Relaxed crystal structures

In3AlSb4 (P-43m), relaxed in r2SCAN+rVV10:
{"group": "P-43m", "cell": {"a": 6.387}, "sites": [["In", "3c", 0, 0.5, 0.5], ["Al", "1b", 0.5, 0.5, 0.5], ["Sb", "4e", 0.233, 0.233, 0.233]]}

In3AlBi4 (P-43m), relaxed in r2SCAN+rVV10:
{"group": "P-43m", "cell": {"a": 6.425}, "sites": [["In", "3c", 0, 0.5, 0.5], ["Al", "1b", 0.5, 0.5, 0.5], ["Bi", "4e", 0.2182, 0.2182, 0.2182]]}

TlIn3Bi4 (P-43m), no spin, relaxed in r2SCAN+rVV10:
{"group": "P-43m", "cell": {"a": 6.398}, "sites": [["In", "3c", 0, 0.5, 0.5], ["Tl", "1b", 0.5, 0.5, 0.5], ["Bi", "4e", 0.1976, 0.1976, 0.1976]]}

In3GaSb4 (P-43m), relaxed in r2SCAN+rVV10:
{"group": "P-43m", "cell": {"a": 6.305}, "sites": [["In", "3c", 0, 0.5, 0.5], ["Ga", "1b", 0.5, 0.5, 0.5], ["Sb", "4e", 0.2225, 0.2225, 0.2225]]}

In3GaAs4 (P-43m), relaxed in r2SCAN+rVV10:
{"group": "P-43m", "cell": {"a": 6.124}, "sites": [["In", "3c", 0, 0.5, 0.5], ["Ga", "1b", 0.5, 0.5, 0.5], ["As", "4e", 0.2498, 0.2498, 0.2498]]}

In3AlAs4 (P-43m), relaxed in r2SCAN+rVV10:
{"group": "P-43m", "cell": {"a": 6.121}, "sites": [["In", "3c", 0, 0.5, 0.5], ["Al", "1b", 0.5, 0.5, 0.5], ["As", "4e", 0.2511, 0.2511, 0.2511]]}
